Relaxed structures: MnFe6Ge6

A uniaxial stress strained MnFe6Ge6 along [11-20]. Positive strain is tensile. Indices refer to the conventional cell of the ordered crystal (P6/mmm). The atoms and the rest of the lattice relaxed, so that the only stress is the imposed one.

MnFe6Ge6 (P6/mmm), spin-polarized, relaxed in r2SCAN (VASP):
{"group": "P6/mmm", "cell": {"a": 5.01, "c": 8.106}, "sites": [["Fe", "6i", 0, 0.5, 0.2483], ["Ge", "2c", "1/3", "2/3", 0], ["Ge", "2d", "1/3", "2/3", 0.5], ["Ge", "2e", 0, 0, 0.3383], ["Mn", "1a", 0, 0, 0]]}

MnFe6Ge6 (P6/mmm), -2% uniaxial strain along [11-20], spin-polarized, relaxed in r2SCAN (VASP):
{"group": "Cmmm", "cell": {"a": 4.91, "b": 8.734, "c": 8.128}, "sites": [["Fe", "4l", 0, 0.5, 0.2479], ["Fe", "8m", 0.25, 0.25, 0.2483], ["Ge", "4i", 0, 0.3341, 0], ["Ge", "4j", 0, 0.334, 0.5], ["Ge", "4k", 0, 0, 0.3386], ["Mn", "2a", 0, 0, 0]]}

MnFe6Ge6 (P6/mmm), -2% uniaxial strain along [11-20], spin-polarized, relaxed in PBEsol (VASP):
{"group": "Cmmm", "cell": {"a": 4.836, "b": 8.616, "c": 7.905}, "sites": [["Fe", "4l", 0, 0.5, 0.2484], ["Fe", "8m", 0.25, 0.25, 0.2488], ["Ge", "4i", 0, 0.3347, 0], ["Ge", "4j", 0, 0.3345, 0.5], ["Ge", "4k", 0, 0, 0.334], ["Mn", "2a", 0, 0, 0]]}

MnFe6Ge6 (P6/mmm), -1% uniaxial strain along [11-20], spin-polarized, relaxed in r2SCAN (VASP):
{"group": "Cmmm", "cell": {"a": 4.96, "b": 8.706, "c": 8.117}, "sites": [["Fe", "4l", 0, 0.5, 0.2481], ["Fe", "8m", 0.25, 0.25, 0.2483], ["Ge", "4i", 0, 0.3337, 0], ["Ge", "4j", 0, 0.3336, 0.5], ["Ge", "4k", 0, 0, 0.3384], ["Mn", "2a", 0, 0, 0]]}

MnFe6Ge6 (P6/mmm), -1% uniaxial strain along [11-20], spin-polarized, relaxed in PBEsol (VASP):
{"group": "Cmmm", "cell": {"a": 4.885, "b": 8.582, "c": 7.893}, "sites": [["Fe", "4l", 0, 0.5, 0.2486], ["Fe", "8m", 0.25, 0.25, 0.2488], ["Ge", "4i", 0, 0.3341, 0], ["Ge", "4j", 0, 0.3339, 0.5], ["Ge", "4k", 0, 0, 0.334], ["Mn", "2a", 0, 0, 0]]}

MnFe6Ge6 (P6/mmm), +1% uniaxial strain along [11-20], spin-polarized, relaxed in r2SCAN (VASP):
{"group": "Cmmm", "cell": {"a": 5.061, "b": 8.653, "c": 8.095}, "sites": [["Fe", "4l", 0, 0.5, 0.2486], ["Fe", "8m", 0.25, 0.25, 0.2483], ["Ge", "4i", 0, 0.333, 0], ["Ge", "4j", 0, 0.333, 0.5], ["Ge", "4k", 0, 0, 0.3381], ["Mn", "2a", 0, 0, 0]]}

MnFe6Ge6 (P6/mmm), +1% uniaxial strain along [11-20], spin-polarized, relaxed in PBEsol (VASP):
{"group": "Cmmm", "cell": {"a": 4.984, "b": 8.513, "c": 7.865}, "sites": [["Fe", "4l", 0, 0.5, 0.2489], ["Fe", "8m", 0.25, 0.25, 0.2488], ["Ge", "4i", 0, 0.3325, 0], ["Ge", "4j", 0, 0.3327, 0.5], ["Ge", "4k", 0, 0, 0.3339], ["Mn", "2a", 0, 0, 0]]}

MnFe6Ge6 (P6/mmm), +2% uniaxial strain along [11-20], spin-polarized, relaxed in r2SCAN (VASP):
{"group": "Cmmm", "cell": {"a": 5.111, "b": 8.627, "c": 8.086}, "sites": [["Fe", "4l", 0, 0.5, 0.2488], ["Fe", "8m", 0.25, 0.25, 0.2482], ["Ge", "4i", 0, 0.3326, 0], ["Ge", "4j", 0, 0.3327, 0.5], ["Ge", "4k", 0, 0, 0.3381], ["Mn", "2a", 0, 0, 0]]}

MnFe6Ge6 (P6/mmm), +2% uniaxial strain along [11-20], spin-polarized, relaxed in PBEsol (VASP):
{"group": "Cmmm", "cell": {"a": 5.034, "b": 8.479, "c": 7.85}, "sites": [["Fe", "4l", 0, 0.5, 0.2489], ["Fe", "8m", 0.25, 0.25, 0.2488], ["Ge", "4i", 0, 0.3317, 0], ["Ge", "4j", 0, 0.3321, 0.5], ["Ge", "4k", 0, 0, 0.3338], ["Mn", "2a", 0, 0, 0]]}

MnFe6Ge6 (P6/mmm), +2% uniaxial strain along [11-20], other dimensions held, spin-polarized, relaxed in r2SCAN (VASP):
{"group": "Cmmm", "cell": {"a": 5.111, "b": 8.678, "c": 8.106}, "sites": [["Fe", "4l", 0, 0.5, 0.2486], ["Fe", "8m", 0.25, 0.25, 0.2482], ["Ge", "4i", 0, 0.3328, 0], ["Ge", "4j", 0, 0.3329, 0.5], ["Ge", "4k", 0, 0, 0.3381], ["Mn", "2a", 0, 0, 0]]}

MnFe6Ge6 (P6/mmm), +2% uniaxial strain along [11-20], other dimensions held, spin-polarized, relaxed in PBEsol (VASP):
{"group": "Cmmm", "cell": {"a": 5.034, "b": 8.547, "c": 7.88}, "sites": [["Fe", "4l", 0, 0.5, 0.249], ["Fe", "8m", 0.25, 0.25, 0.2489], ["Ge", "4i", 0, 0.3322, 0], ["Ge", "4j", 0, 0.3325, 0.5], ["Ge", "4k", 0, 0, 0.3337], ["Mn", "2a", 0, 0, 0]]}
